Relaxed point defects in ThBe4N4 (Cmmm)

Each is one defect in a periodic cell, named by the atoms that it adds and removes. Nearby atoms may have rearranged, and its site needn't be the most stable one. Unless it was free, the lattice is the bulk crystal's, which may come from another functional.

One N vacancy (Be48N47Th12), relaxed in r2SCAN:
107
Lattice="0 10.0602 0 6.2042 -5.0301 8.297 0 0 -16.594" pbc="T T T"
N 0 3.42 -16.585
N 0 8.514 -14.52
Be 1.035 2.571 -13.49
Be 1.032 7.57 -13.516
N 2.034 1.6 -12.467
N 0 3.42 -12.455
N 2.072 -1.617 -12.427
Th 2.082 5.046 -12.438
N 0 6.655 -12.443
Th 0 10.028 -12.302
Be 3.106 -2.515 -11.367
Be 1.034 2.514 -11.378
Be 3.097 2.512 -11.385
Be 1.039 7.524 -11.371
N 4.143 -1.599 -10.361
N 0 1.579 -10.374
N 4.13 1.581 -10.382
N 2.061 3.431 -10.382
N 2.074 6.612 -10.36
N 0 8.469 -10.365
Be 3.107 -2.518 -9.358
Be 5.17 -2.517 -9.364
Be 1.034 2.508 -9.366
Be 3.098 2.515 -9.375
Be 5.165 2.494 -9.372
Be 1.039 7.54 -9.356
N 2.08 -1.623 -8.288
Th 4.122 0.016 -8.304
N 2.067 1.609 -8.297
N 0 3.41 -8.298
N 4.132 3.413 -8.316
Th 2.065 5.022 -8.292
N 0 6.645 -8.293
N 4.17 6.63 -8.276
Th 0 10.056 -8.259
Be 5.17 -2.459 -7.253
Be 1.035 2.514 -7.229
Be 3.104 2.517 -7.229
Be 5.172 2.54 -7.227
Be 1.039 7.538 -7.226
Be 3.113 7.529 -7.224
N 4.164 -1.603 -6.223
N 0 1.58 -6.223
N 4.14 1.6 -6.223
N 2.066 3.442 -6.223
N 2.073 6.61 -6.223
N 0 8.473 -6.223
Be 5.17 -2.459 -5.193
Be 1.035 2.514 -5.217
Be 3.104 2.517 -5.217
Be 5.172 2.54 -5.219
Be 1.039 7.538 -5.219
Be 3.113 7.529 -5.221
N 2.08 -1.623 -4.158
Th 2.065 5.022 -4.154
N 0 6.645 -4.152
N 4.17 6.63 -4.17
Th 0 10.056 -4.187
Th 4.122 0.016 -4.141
N 2.067 1.609 -4.149
N 0 3.41 -4.148
N 4.132 3.413 -4.13
Be 3.107 -2.518 -3.088
Be 5.17 -2.517 -3.081
Be 1.034 2.508 -3.08
Be 3.098 2.515 -3.07
Be 5.165 2.494 -3.074
Be 1.039 7.54 -3.09
N 4.143 -1.599 -2.085
N 0 1.579 -2.072
N 4.13 1.581 -2.063
N 2.061 3.431 -2.064
N 2.074 6.612 -2.085
N 0 8.469 -2.081
Be 3.106 -2.515 -1.078
Be 5.171 -2.522 -1.069
Be 1.034 2.514 -1.067
Be 3.097 2.512 -1.061
Be 5.166 2.51 -1.059
Be 1.039 7.524 -1.075
Th 0 10.028 -0.143
N 2.072 -1.617 -0.019
Th 4.139 -0.009 0.005
N 2.034 1.6 0.021
N 4.124 3.407 0.009
Th 2.082 5.046 -0.007
N 4.137 6.639 0
N 0 6.655 -0.002
Be 1.035 2.571 1.044
Be 3.1 -2.513 1.068
Be 5.169 -2.516 1.068
Be 3.091 2.499 1.073
Be 5.166 2.507 1.071
Be 1.032 7.57 1.07
N 4.138 -1.589 2.074
N 4.131 1.58 2.074
N 2.041 3.427 2.074
N 2.064 6.631 2.074
Be 3.1 -2.513 3.08
Be 5.169 -2.516 3.08
Be 3.091 2.499 3.076
Be 5.166 2.507 3.078
Th 4.139 -0.009 4.143
N 4.124 3.407 4.139
N 4.137 6.639 4.148
Be 5.171 -2.522 5.217
Be 5.166 2.51 5.207
